Relaxed surfaces of Ba2TeNiO6 (P-3m1)

Miller indices refer to the conventional cell with roughly a = 5.8 Å, c = 14.2 Å. A slab's termination, or an adsorbate's site, needn't be the most stable one. Unless it was free, the lattice is the bulk crystal's, which may come from another functional.

A (10-11) slab (36 Ba, 18 Ni, 108 O and 18 Te atoms), relaxed in r2SCAN+U:
180
Lattice="11.5799 0 0 2.895 15.0928 0 0 0 29.9882" pbc="T T F"
O 5.78 12.589 8.504
O 11.588 12.651 8.481
Ni 11.581 6.726 8.581
Ba 2.915 12.705 8.553
Ba 8.667 12.697 8.552
O 1.528 7.678 8.902
O 10.048 7.671 8.898
O 11.594 4.956 8.974
Ba 3.063 4.924 9.063
Ba 8.511 4.926 9.059
O 4.249 7.584 9.11
O 7.33 7.583 9.106
O 1.33 2.553 9.243
O 10.263 2.555 9.234
Ba 5.789 9.905 9.176
O 2.89 10.077 9.205
O 8.691 10.075 9.2
Ba 11.581 10.099 9.227
O 4.461 2.523 9.271
O 7.107 2.522 9.265
O 5.786 4.996 9.259
Ni 5.781 0.937 9.536
Ni 11.589 0.958 9.533
O 4.339 14.616 9.787
O 7.243 14.599 9.774
O 10.122 14.619 9.79
O 13.042 14.631 9.792
Te 2.896 8.33 10.138
Te 8.683 8.329 10.134
Te 5.789 13.395 10.241
Te 11.583 13.427 10.231
Te 5.786 3.445 10.309
Te 11.584 3.481 10.25
O 4.416 12.123 10.794
O 7.156 12.111 10.785
O 10.225 12.112 10.757
O 12.944 12.12 10.761
Ni 2.892 10.833 11.19
Ni 8.689 10.832 11.189
Ba 2.889 1.685 11.338
Ba 8.692 1.692 11.318
O 1.372 4.301 11.347
O 10.21 4.307 11.333
O 2.808 6.749 11.273
O 8.769 6.748 11.267
O 4.187 9.192 11.337
O 7.393 9.19 11.333
O 10.038 9.164 11.266
O 13.121 9.167 11.269
O 5.786 1.79 11.396
O 11.581 1.849 11.378
O 4.379 4.195 11.449
O 7.197 4.196 11.442
Ba 5.789 6.771 11.372
Ba 11.58 6.8 11.647
O 5.797 14.106 12.038
O 11.582 14.1 12.036
Ba 2.902 14.218 12.325
Ba 8.681 14.22 12.326
Ni 2.898 5.042 12.616
Ni 8.682 5.048 12.605
Ba 5.789 10.985 12.99
Ba 11.58 11.014 13.012
O 2.877 11.072 13.201
O 8.699 11.075 13.2
Ba 5.78 3.305 13.774
Ba 11.591 3.297 13.769
O 4.404 5.907 13.823
O 7.185 5.914 13.822
Ba 2.912 8.371 13.803
Ba 8.667 8.375 13.799
O 1.572 0.9 13.925
O 4.212 0.905 13.927
O 7.369 0.904 13.896
O 10.014 0.898 13.897
O 2.879 3.344 13.904
O 8.708 3.346 13.857
O 1.376 5.892 13.865
O 10.194 5.897 13.861
O 5.791 8.31 13.934
O 11.578 8.292 13.955
Ni 5.79 14.346 14.092
Ni 11.582 14.344 14.082
O 4.257 13.039 14.516
O 7.323 13.043 14.521
O 10.06 13.04 14.514
O 13.1 13.038 14.518
Te 5.794 6.641 14.944
Te 2.891 1.788 15.043
Te 8.691 1.797 14.983
Te 11.574 6.632 15.004
Te 2.892 11.759 14.994
Te 8.689 11.762 14.993
O 4.257 10.478 15.466
O 7.323 10.482 15.471
O 10.06 10.483 15.469
O 13.101 10.481 15.473
Ni 5.79 9.175 15.895
Ni 11.578 9.177 15.905
O 8.687 0.137 16.032
O 2.894 0.118 16.053
O 7.309 2.537 16.122
O 10.071 2.532 16.126
O 5.807 5.085 16.084
O 11.558 5.082 16.13
O 4.474 7.524 16.06
O 7.113 7.528 16.062
O 10.252 7.53 16.09
O 12.897 7.525 16.092
Ba 0.018 0.054 16.188
Ba 5.773 0.057 16.184
O 1.5 2.515 16.165
O 4.282 2.521 16.164
Ba 2.905 5.124 16.214
Ba 8.674 5.131 16.219
O 2.882 12.446 16.788
O 8.704 12.45 16.786
Ba 5.791 12.536 16.998
Ba 11.58 12.507 16.975
Ni 5.788 3.386 17.371
Ni 11.583 3.381 17.383
Ba 2.9 9.302 17.661
Ba 8.678 9.303 17.662
O 5.783 9.415 17.949
O 11.579 9.422 17.951
Ba 8.685 1.628 18.34
O 1.489 4.233 18.545
O 4.307 4.234 18.539
Ba 2.896 1.658 18.615
O 7.313 4.127 18.641
O 2.9 6.638 18.592
O 8.684 6.579 18.609
Ba 5.797 6.744 18.649
O 5.877 1.679 18.714
O 11.496 1.681 18.72
O 10.055 4.122 18.655
Ba 11.573 6.736 18.67
O 4.187 14.331 18.654
O 7.393 14.33 18.65
O 10.039 14.355 18.718
O 13.123 14.357 18.721
Ni 2.891 12.689 18.799
Ni 8.689 12.688 18.797
O 4.424 11.41 19.202
O 7.165 11.398 19.193
O 10.216 11.401 19.227
O 12.935 11.409 19.231
Te 8.682 4.947 19.737
Te 2.899 4.984 19.679
Te 5.791 10.126 19.746
Te 5.789 0.098 19.849
Te 11.577 10.094 19.756
Te 11.582 0.099 19.853
O 4.337 8.922 20.213
O 7.241 8.906 20.2
O 10.118 8.891 20.195
O 13.038 8.902 20.197
Ni 2.905 7.491 20.451
Ni 8.676 7.471 20.454
O 2.9 3.433 20.729
O 1.579 5.907 20.722
O 4.225 5.906 20.717
O 7.356 5.876 20.744
O 10.002 5.873 20.753
O 2.89 13.447 20.787
O 8.69 13.445 20.782
Ba 11.579 13.422 20.76
Ba 5.791 13.616 20.811
O 1.355 0.845 20.881
O 4.437 0.844 20.877
Ba 5.622 3.505 20.925
Ba 11.754 3.502 20.928
O 8.672 3.473 21.014
O 7.156 0.751 21.085
O 10.216 0.757 21.089
Ni 8.684 1.703 21.406
Ba 2.913 10.825 21.435
Ba 8.665 10.817 21.434
O 5.8 10.932 21.483
O 11.573 10.871 21.506

A (10-11) slab (36 Ba, 18 Ni, 108 O and 18 Te atoms), relaxed in r2SCAN+U with the first 66 atoms held:
180
Lattice="11.5799 0 0 2.895 15.0928 0 0 0 29.6638" pbc="T T F"
O 2.895 12.293 12.117
O 8.685 12.293 12.117
Ba 5.79 12.523 12.305
Ba 11.58 12.523 12.305
Ni 5.79 3.382 12.629
Ni 11.58 3.382 12.629
Ba 2.895 9.334 12.954
Ba 8.685 9.334 12.954
O 5.79 9.564 13.141
O 11.58 9.564 13.141
Ba 2.895 1.633 13.786
Ba 8.685 1.633 13.786
O 1.509 4.221 13.849
O 4.281 4.221 13.849
O 7.299 4.221 13.849
O 10.071 4.221 13.849
Ba 5.79 6.738 13.812
Ba 11.58 6.738 13.812
O 5.79 1.674 13.876
O 11.58 1.674 13.876
O 2.895 6.615 13.929
O 8.685 6.615 13.929
O 4.211 14.333 13.909
O 7.368 14.333 13.909
O 10.001 14.333 13.909
O 13.158 14.333 13.909
Ni 2.895 12.671 14.129
Ni 8.685 12.671 14.129
O 4.429 11.41 14.624
O 7.15 11.41 14.624
O 10.219 11.41 14.624
O 12.94 11.41 14.624
Te 5.79 0.131 15.028
Te 11.58 0.131 15.028
Te 2.895 4.967 14.96
Te 8.685 4.967 14.96
Te 5.79 10.095 14.994
Te 11.58 10.095 14.994
O 4.429 8.781 15.364
O 7.15 8.781 15.364
O 10.219 8.781 15.364
O 12.94 8.781 15.364
Ni 2.895 7.52 15.859
Ni 8.685 7.52 15.859
O 1.386 0.877 16.139
O 4.404 0.877 16.139
O 7.176 0.877 16.139
O 10.194 0.877 16.139
O 2.895 3.423 16.113
O 8.685 3.423 16.113
O 1.578 5.858 16.079
O 4.211 5.858 16.079
O 7.368 5.858 16.079
O 10.001 5.858 16.079
O 2.895 13.575 16.06
O 8.685 13.575 16.06
Ba 5.79 3.464 16.203
Ba 11.58 3.464 16.203
Ba 5.79 13.452 16.176
Ba 11.58 13.452 16.176
O 5.79 10.627 16.847
O 11.58 10.627 16.847
Ba 2.895 10.857 17.034
Ba 8.685 10.857 17.034
Ni 2.895 1.716 17.359
Ni 8.685 1.716 17.359
O 2.896 11.071 8.463
Ba 5.79 11.105 8.537
O 8.686 11.071 8.463
Ba 11.58 11.105 8.537
Ni 2.896 5.082 8.569
Ni 8.686 5.082 8.569
O 1.338 6.046 8.784
O 4.453 6.047 8.781
O 7.128 6.046 8.784
O 10.243 6.047 8.781
Ba 5.79 3.093 9.042
Ba 11.58 3.093 9.042
O 2.893 3.289 8.999
O 8.683 3.29 8.999
O 5.79 8.435 9.132
O 11.58 8.435 9.132
Ba 2.895 8.468 9.163
Ba 8.685 8.468 9.163
O 1.571 0.886 9.257
O 4.217 0.886 9.255
O 7.361 0.886 9.257
O 10.007 0.886 9.255
Ni 5.789 14.393 9.565
Ni 11.579 14.393 9.565
O 4.351 12.988 9.862
O 7.231 12.99 9.864
O 10.141 12.988 9.862
O 13.021 12.99 9.864
Te 5.79 6.687 10.023
Te 11.58 6.687 10.023
Te 2.894 1.812 10.282
Te 8.684 1.812 10.282
Te 2.895 11.764 10.255
Te 8.685 11.764 10.255
O 4.261 10.425 10.673
O 7.319 10.424 10.671
O 10.051 10.425 10.673
O 13.109 10.424 10.671
O 5.789 5.064 11.044
O 11.579 5.064 11.044
O 4.459 7.485 11.197
O 7.12 7.485 11.198
O 10.249 7.485 11.197
O 12.91 7.485 11.198
Ni 5.79 9.168 11.164
Ni 11.58 9.168 11.164
O 1.509 2.652 11.332
O 4.281 2.652 11.331
O 7.299 2.652 11.332
O 10.071 2.652 11.331
O 2.895 0.197 11.391
O 8.685 0.197 11.391
Ba 2.894 15.089 11.471
Ba 8.684 15.089 11.471
Ba 2.895 5.146 11.644
Ba 8.685 5.146 11.644
Ba 5.789 7.667 17.739
Ba 11.579 7.667 17.739
O 2.891 7.772 17.909
O 8.681 7.772 17.909
O 1.403 2.583 18.514
O 4.386 2.584 18.515
O 7.193 2.583 18.514
O 10.176 2.584 18.515
O 5.79 15.071 18.546
O 11.58 15.071 18.546
O 5.79 4.968 18.584
O 11.58 4.968 18.584
O 4.478 12.616 18.606
O 7.101 12.616 18.606
O 10.268 12.616 18.606
O 12.891 12.616 18.606
Ba 2.894 15.09 18.633
Ba 8.684 15.09 18.633
Ba 2.895 5.067 18.697
Ba 8.685 5.067 18.697
Ni 5.79 11.011 18.823
Ni 11.58 11.011 18.823
O 4.264 9.715 19.193
O 7.315 9.716 19.195
O 10.054 9.715 19.193
O 13.105 9.716 19.195
Te 5.79 3.289 19.686
Te 11.58 3.289 19.686
Te 2.894 8.453 19.749
Te 8.684 8.453 19.749
Te 5.789 13.525 19.78
Te 11.579 13.525 19.78
O 1.434 7.239 20.183
O 4.352 7.237 20.178
O 7.224 7.239 20.183
O 10.141 7.237 20.178
Ni 5.791 5.804 20.45
Ni 11.581 5.804 20.45
O 5.789 1.75 20.725
O 11.579 1.75 20.725
O 1.307 4.26 20.718
O 4.486 4.263 20.719
O 7.097 4.261 20.718
O 10.275 4.263 20.719
O 5.789 11.774 20.757
O 11.579 11.774 20.757
Ba 2.894 11.988 20.815
Ba 8.684 11.988 20.815
O 4.406 14.262 20.792
O 7.172 14.262 20.793
O 10.196 14.262 20.792
O 12.962 14.262 20.793
Ba 2.895 1.677 20.909
Ba 8.685 1.677 20.909
Ba 5.789 9.189 21.444
Ba 11.579 9.189 21.444
O 2.896 9.247 21.484
O 8.686 9.247 21.484

A (0001) slab (12 Ba, 6 Ni, 36 O and 6 Te atoms), relaxed in r2SCAN+U:
60
Lattice="5.7899 0 0 0 10.0285 0 0 0 30.0355" pbc="T T F"
Ni 2.895 4.962 8.556
O 1.341 4.073 8.893
O 4.448 4.073 8.893
O 2.895 6.731 9.035
Ba 2.895 1.47 9.141
O 0 1.708 9.146
Ba 0 6.859 9.204
O 1.507 9.098 9.19
O 4.283 9.098 9.19
Te 0 3.308 10.081
Te 2.895 8.335 10.183
O 0 4.887 11.217
O 1.338 2.637 11.347
O 4.452 2.637 11.347
Ba 0 0.009 11.357
O 1.59 7.519 11.404
O 4.2 7.519 11.404
O 2.895 9.849 11.437
Ba 2.895 5.001 11.621
Ni 0 3.35 12.822
Ni 2.895 8.341 12.885
Ba 2.895 1.645 13.604
Ba 0 6.712 13.635
O 0 1.592 13.894
O 1.529 4.233 13.901
O 4.261 4.233 13.901
O 2.895 6.587 13.94
O 1.364 9.248 13.89
O 4.426 9.248 13.89
Te 0 0.008 14.985
Te 2.895 5 15.049
O 1.366 0.775 16.134
O 4.423 0.775 16.134
O 2.895 3.416 16.141
O 1.53 5.788 16.145
O 4.26 5.788 16.145
O 0 8.45 16.095
Ba 0 3.363 16.431
Ba 2.895 8.324 16.399
Ni 2.895 1.658 17.213
Ni 0 6.696 17.151
Ba 0 0.007 18.414
O 0 5.187 18.598
O 1.305 7.518 18.631
O 4.485 7.518 18.631
O 1.557 2.371 18.689
O 4.233 2.371 18.689
Ba 2.895 4.999 18.677
O 2.895 0.122 18.817
Te 0 6.701 19.852
Te 2.895 1.7 19.955
O 1.388 5.938 20.845
O 4.402 5.938 20.845
Ba 2.895 8.177 20.83
O 2.895 3.3 20.89
Ba 0 3.538 20.893
O 0 8.306 20.999
O 1.554 0.933 21.141
O 4.236 0.933 21.141
Ni 0 0.046 21.48

A (10-12) slab (24 Ba, 12 Ni, 72 O and 12 Te atoms), relaxed in r2SCAN+U:
120
Lattice="5.7899 0 0 0 17.4132 0 0 0 33.493" pbc="T T F"
O 1.441 12.03 8.065
O 4.349 12.03 8.065
Ba 0 14.263 8.577
O 2.895 14.385 8.709
O 0 17.093 8.671
Ba 2.895 17.104 8.745
Te 2.895 12.422 9.137
Ba 0 10.813 9.908
O 2.895 10.566 10.007
O 1.454 1.278 10.468
O 4.336 1.278 10.468
Ni 2.895 2.727 10.595
O 1.594 12.998 10.558
O 4.196 12.998 10.558
Te 0 17.385 10.551
O 1.574 4.383 10.732
O 4.216 4.383 10.732
O 1.375 16.012 10.743
O 4.415 16.012 10.743
Ni 2.895 14.614 10.777
Ni 2.895 8.853 10.954
Ba 0 6.579 11.243
O 2.895 6.834 11.271
Te 2.895 5.005 11.962
O 1.296 9.079 11.974
O 4.494 9.079 11.974
O 0 0.152 12.485
Ba 0 2.916 12.498
Ba 0 14.345 12.53
O 2.895 3.121 12.591
O 0 11.424 12.724
Ba 2.895 11.676 12.663
Ba 2.895 0.154 12.751
O 2.895 14.438 12.81
O 1.512 5.449 13.256
O 4.278 5.449 13.256
Te 0 9.578 13.307
O 0 7.797 14.017
Ba 2.895 7.778 14.143
Ni 0 17.26 14.518
O 1.334 10.136 14.582
O 4.456 10.136 14.582
Ni 0 5.816 14.708
Te 2.895 14.527 14.719
O 1.528 15.893 14.664
O 4.262 15.893 14.664
O 1.322 1.492 14.776
O 4.468 1.492 14.776
Ni 0 11.808 14.842
O 1.531 13.156 14.776
O 4.259 13.156 14.776
Ba 2.895 3.834 15.286
O 0 3.848 15.366
Te 0 2.061 16.073
O 1.514 6.264 16.132
O 4.275 6.264 16.132
O 0 0.194 16.641
Ba 2.895 11.435 16.648
O 2.895 14.624 16.638
Ba 2.895 0.055 16.7
Ba 0 8.694 16.791
Ba 0 14.728 16.844
O 2.895 8.555 16.85
O 0 11.538 16.853
O 1.381 2.485 17.358
O 4.409 2.485 17.358
Te 2.895 6.687 17.418
O 2.895 4.901 18.125
Ba 0 4.915 18.207
Ni 2.895 14.354 18.649
O 1.573 7.257 18.715
O 4.217 7.257 18.715
O 1.364 13.006 18.715
O 4.426 13.006 18.715
Ni 2.895 2.932 18.782
O 1.367 10.269 18.827
O 4.423 10.269 18.827
Te 0 11.635 18.773
O 1.561 16.027 18.909
O 4.229 16.027 18.909
Ni 2.895 8.902 18.973
Ba 0 0.971 19.348
O 2.895 0.952 19.473
O 1.383 3.301 20.235
O 4.407 3.301 20.235
Te 2.895 16.584 20.184
Ba 0 8.595 20.74
O 0 11.724 20.681
Ba 0 14.486 20.829
O 2.895 14.738 20.767
O 0 5.628 20.9
Ba 2.895 5.833 20.994
O 2.895 8.597 21.006
Ba 2.895 11.817 20.962
Te 0 3.744 21.529
O 1.599 17.083 21.517
O 4.191 17.083 21.517
O 0 1.914 22.22
Ba 2.895 2.17 22.249
Ni 0 17.308 22.537
O 1.52 10.15 22.748
O 4.27 10.15 22.748
Ni 0 11.548 22.714
O 1.321 4.366 22.759
O 4.469 4.366 22.759
Ni 0 6.022 22.895
Te 2.895 8.777 22.939
O 1.301 13.164 22.934
O 4.489 13.164 22.934
O 1.441 7.471 23.022
O 4.349 7.471 23.022
O 0 15.596 23.485
Ba 2.895 15.349 23.584
Te 0 13.74 24.354
Ba 0 9.058 24.747
O 2.895 9.069 24.82
O 0 11.777 24.782
Ba 2.895 11.899 24.915
O 1.454 14.131 25.426
O 4.336 14.131 25.426

A (10-10) slab (24 Ba, 12 Ni, 72 O and 12 Te atoms), relaxed in r2SCAN+U:
120
Lattice="5.7899 0 0 0 14.2355 0 0 0 37.5283" pbc="T T F"
Ba 0 5.509 7.972
O 2.895 5.994 7.956
O 1.587 3.677 8.893
O 4.203 3.677 8.893
Te 2.895 4.99 9.528
Ni 2.895 2.316 9.709
O 0 12.943 9.814
Ba 2.895 13.029 9.87
O 1.403 5.958 10.336
O 4.387 5.958 10.336
O 1.458 1.017 10.434
O 4.332 1.017 10.434
O 2.895 3.762 11.127
Te 0 -0.001 11.224
Ba 0 3.523 11.163
O 2.895 10.673 11.334
Ni 0 7.008 11.371
Ba 0 10.695 11.398
O 1.441 8.346 12.08
O 4.349 8.346 12.08
O 1.366 13.161 12.131
O 4.424 13.161 12.131
O 0 1.198 12.737
Te 2.895 9.361 12.804
Ba 2.895 1.438 12.944
Ba 2.895 5.861 12.874
O 0 5.918 13.035
Ni 2.895 12.083 12.969
O 1.586 10.584 13.623
O 4.203 10.584 13.623
O 1.318 3.632 13.848
O 4.472 3.632 13.848
O 2.895 8.295 14.433
Ni 0 2.134 14.569
Te 0 4.83 14.613
Ba 0 8.379 14.578
Ba 0 12.873 14.624
O 2.895 13.042 14.758
O 1.529 1.074 15.429
O 4.26 1.074 15.429
O 1.385 5.906 15.41
O 4.405 5.906 15.41
O 0 3.611 16.126
Ni 2.895 7.113 16.235
Ba 2.895 10.652 16.228
Ba 2.895 3.569 16.264
Te 2.895 14.231 16.27
O 0 10.61 16.395
O 1.388 8.318 17.101
O 4.402 8.318 17.101
O 1.531 13.15 17.1
O 4.259 13.15 17.1
O 2.895 1.181 17.785
Ba 0 1.409 17.923
Ba 0 5.856 17.943
Te 0 9.385 17.911
Ni 0 12.091 17.94
O 2.895 5.939 18.025
O 1.318 10.589 18.675
O 4.472 10.589 18.675
O 1.577 3.647 18.853
O 4.213 3.647 18.853
O 0 8.297 19.503
Ni 2.895 2.145 19.587
Te 2.895 4.851 19.617
Ba 2.895 8.379 19.586
Ba 2.895 12.827 19.605
O 0 13.055 19.742
O 1.364 1.086 20.428
O 4.426 1.086 20.428
O 1.507 5.918 20.427
O 4.283 5.918 20.427
O 2.895 3.626 21.133
Te 0 0.005 21.257
Ba 0 3.584 21.301
Ni 0 7.123 21.293
Ba 0 10.667 21.264
O 2.895 10.625 21.402
O 1.51 8.33 22.118
O 4.28 8.33 22.118
O 1.366 13.161 22.098
O 4.424 13.161 22.098
O 0 1.194 22.77
Ba 2.895 1.363 22.904
Ba 2.895 5.857 22.95
Te 2.895 9.406 22.915
Ni 2.895 12.102 22.959
O 0 5.941 23.095
O 1.577 10.604 23.68
O 4.213 10.604 23.68
O 1.309 3.652 23.905
O 4.481 3.652 23.905
O 2.895 8.318 24.493
Ni 0 2.153 24.558
Ba 0 12.798 24.585
Te 0 4.875 24.724
Ba 0 8.375 24.655
O 2.895 13.038 24.791
O 1.529 1.075 25.397
O 4.261 1.075 25.397
O 1.454 5.89 25.447
O 4.336 5.89 25.447
Ba 2.895 3.541 26.13
O 0 3.563 26.193
Ni 2.895 7.228 26.157
Te 2.895 0.001 26.304
O 0 10.474 26.4
Ba 2.895 10.713 26.366
O 1.437 13.219 27.094
O 4.353 13.219 27.094
O 1.492 8.278 27.193
O 4.298 8.278 27.193
Ba 0 1.207 27.658
O 2.895 1.293 27.714
Ni 0 11.92 27.819
Te 0 9.247 28
O 1.308 10.559 28.635
O 4.482 10.559 28.635
O 0 8.244 29.573
Ba 2.895 8.73 29.559
